Relaxed crystal structures

CdZr(BO3)2 (R-3), relaxed in r2SCAN+rVV10:
{"group": "R-3", "cell": {"a": 4.906, "c": 15.636}, "sites": [["Cd", "3a", 0, 0, 0], ["Zr", "3b", 0, 0, 0.5], ["B", "6c", 0, 0, 0.2465], ["O", "18f", 0.266, -0.0268, 0.2459]]}

CdTi(BO3)2 (R-3), relaxed in r2SCAN+rVV10:
{"group": "R-3", "cell": {"a": 4.785, "c": 15.121}, "sites": [["Cd", "3a", 0, 0, 0], ["Ti", "3b", 0, 0, 0.5], ["B", "6c", 0, 0, 0.2414], ["O", "18f", 0.2646, -0.0408, 0.2423]]}

Cd2Ta(BO3)3 (C2/c), relaxed in r2SCAN+rVV10:
{"group": "C2/c", "cell": {"a": 10.94, "b": 4.827, "c": 12.297, "beta": 99.6}, "sites": [["Ta", "4a", 0, 0, 0], ["Cd", "8f", 0.3299, 0.0243, 0.1684], ["B", "4e", 0, 0.0375, 0.25], ["B", "8f", 0.3358, 0.9946, 0.9185], ["O", "4e", 0, 0.3136, 0.25], ["O", "8f", 0.0237, 0.8873, 0.3489], ["O", "8f", 0.3511, 0.2802, 0.936], ["O", "8f", 0.392, 0.8255, 0.0044], ["O", "8f", 0.2664, 0.8938, 0.828]]}

CdZr(BO3)2 (P312), relaxed in r2SCAN+rVV10:
{"group": "P312", "cell": {"a": 4.852, "c": 5.399}, "sites": [["Zr", "1c", "1/3", "2/3", 0], ["Cd", "1f", "2/3", "1/3", 0.5], ["B", "2g", 0, 0, 0.2413], ["O", "6l", 0.2687, -0.027, 0.2384]]}

Ca2CdWO6 (R3), relaxed in r2SCAN:
{"group": "R3", "cell": {"a": 5.637, "c": 14.299}, "sites": [["W", "3a", 0, 0, 0], ["Cd", "3a", 0, 0, 0.5108], ["Ca", "3a", 0, 0, 0.2838], ["Ca", "3a", 0, 0, 0.7819], ["O", "9b", 0.0555, 0.3123, 0.0664], ["O", "9b", 0.6161, 0.9199, 0.5783]]}

CdTi(BO3)2 (R-3c), relaxed in r2SCAN+rVV10:
{"group": "R-3c", "cell": {"a": 4.758, "c": 30.922}, "sites": [["Ti", "6b", 0, 0, 0], ["Cd", "6a", 0, 0, 0.25], ["B", "12c", "1/3", "2/3", 0.0365], ["O", "36f", 0.0653, 0.7042, 0.0371]]}

CdZr(BO3)2 (R32), relaxed in r2SCAN+rVV10:
{"group": "R32", "cell": {"a": 4.785, "c": 16.649}, "sites": [["Cd", "3a", 0, 0, 0], ["Zr", "3b", 0, 0, 0.5], ["B", "6c", 0, 0, 0.247], ["O", "18f", 0.2738, -0.0251, 0.2464]]}

CdTi(BO3)2 (P312), relaxed in r2SCAN:
{"group": "P312", "cell": {"a": 4.726, "c": 5.297}, "sites": [["Ti", "1c", "1/3", "2/3", 0], ["Cd", "1f", "2/3", "1/3", 0.5], ["B", "2g", 0, 0, 0.2295], ["O", "6l", 0.2686, -0.0398, 0.2283]]}

Li2Cd2W2O9 (P-3c1), relaxed in r2SCAN:
{"group": "P-3c1", "cell": {"a": 5.325, "c": 14.414}, "sites": [["W", "4c", 0, 0, 0.35], ["Cd", "4d", "1/3", "2/3", 0.0124], ["Li", "4d", "1/3", "2/3", 0.2788], ["O", "6f", 0.2718, 0, 0.25], ["O", "12g", 0.3143, 0.2925, 0.0904]]}

KCd4V3O12 (C2/c), relaxed in r2SCAN+rVV10:
{"group": "C2/c", "cell": {"a": 12.859, "b": 13.429, "c": 7.025, "beta": 114.76}, "sites": [["K", "4e", 0, 0.9688, 0.25], ["Cd", "4b", 0.5, 0, 0], ["Cd", "4e", 0, 0.2676, 0.25], ["Cd", "8f", 0.2788, 0.6594, 0.3518], ["V", "4e", 0, 0.7045, 0.25], ["V", "8f", 0.2358, 0.8904, 0.1367], ["O", "8f", 0.4565, 0.7234, 0.5304], ["O", "8f", 0.0961, 0.6204, 0.2286], ["O", "8f", 0.3391, 0.6701, 0.0973], ["O", "8f", 0.1167, 0.4072, 0.2956], ["O", "8f", 0.2183, 0.8224, 0.3245], ["O", "8f", 0.3296, 0.5004, 0.3767]]}

Mg2Cd2Nb2O9 (P-3c1), relaxed in r2SCAN+rVV10:
{"group": "P-3c1", "cell": {"a": 5.39, "c": 14.07}, "sites": [["Nb", "4c", 0, 0, 0.3631], ["Mg", "4d", "1/3", "2/3", 0.0144], ["Cd", "4d", "1/3", "2/3", 0.2996], ["O", "6f", 0.2617, 0, 0.25], ["O", "12g", 0.3296, 0.3153, 0.081]]}

CdTi(BO3)2 (P-31c), relaxed in r2SCAN+rVV10:
{"group": "P-31c", "cell": {"a": 4.775, "c": 10.201}, "sites": [["Ti", "2b", 0, 0, 0], ["Cd", "2d", "2/3", "1/3", 0.25], ["B", "4f", "1/3", "2/3", 0.1081], ["O", "12i", 0.0667, 0.7049, 0.1117]]}
